PbCr2I6 (C2/m)

PbCr2I6 was derived from PbMn2I6 (C2/m; itself a constructed crystal) by replacing Mn by Cr.

The DFT code relaxed the cell in r2SCAN+rVV10, with the DFT code's soft PAW datasets, plane waves to 500 eV, Gaussian smearing of 0.1 eV. That geometry also served for the hybrid HSE06. A copy was also relaxed with rVV10.

Computing times, on virtual CPUs of a shared AMD EPYC server
Method | k-points | One run
r2SCAN+rVV10 | 7×4×7 | 1.9 min on 4 CPUs
rVV10 | 7×4×7 | 2.4 min on 2 CPUs
HSE06 | 4×2×4 | 4.3 min on 4 CPUs
PBEsol+DMFT (w2dynamics) | 8×4×8 | not given
One run is the wall time to compute the 9-atom cell from scratch, at fixed geometry with those k-points, plus any analysis of its bands, orbitals and charges, which differs between methods. DMFT's k-points and times are for primitive cells, which can have fewer atoms, and one run covers its bands and all the iterations of its loop.

A machine-learned potential finds that this structure, once disturbed, distorts and gains at least 26 meV per atom. Spin-orbit coupling is left out of the properties listed below, though the crystal holds I and Pb. The formation energy's elemental references include the I2 molecule. Bulk PbCr2I6 was computed with parallel spins. At its relaxed geometry under rVV10, the lower of two antiparallel starts ends within 15 meV per magnetic atom, so the true order is left open.

The crystal is monoclinic (C2/m). Its primitive cell in POSCAR format:
PbCr2I6
1.0
0 4.3067 0
-2.222 0 8.5635
8.7797 -2.1534 0.332
Cr I Pb
2 6 1
Direct
0.3282 0.6603 0.6563
0.6718 0.3397 0.3437
0.183 0.1187 0.3659
0.817 0.8813 0.6341
0.1691 0.5714 0.3383
0.8309 0.4286 0.6617
0.4903 0.7257 0.9807
0.5097 0.2743 0.0193
0 0 0

Property | Method and value
Band gap (eV) | r2SCAN+rVV10 gives 0.09, HSE06 gives 1.52, rVV10 gives 0.00
Formation energy (eV/atom) | r2SCAN+rVV10 gives −0.869, rVV10 gives −0.679
Spin moment per atom (μB) | r2SCAN+rVV10 gives 0.89, HSE06 gives 0.89, rVV10 gives 0.89
Volume per atom (Å³) | r2SCAN+rVV10 gives 36.33, rVV10 gives 36.35

The r2SCAN+rVV10 gap is so narrow that the bands may be crossed or inverted. Dynamical mean-field theory (PBEsol+DMFT in w2dynamics; U = 5.7 eV and J = 0.7 eV on Cr d; a static U of 3 eV on I p) describes the paramagnet at 600 K. Such results depend on U and J, and a gap is typically 0.6 eV off. The paramagnet is an insulator, whose states are 57% Cr d just below the gap and 70% just above. It has a gap of about 0.9 eV and unscreened d moments of up to 4.0 μB.

At 0 K, r2SCAN+rVV10 finds it unstable, with imaginary vibration at the zone centre (down to 64i cm⁻¹).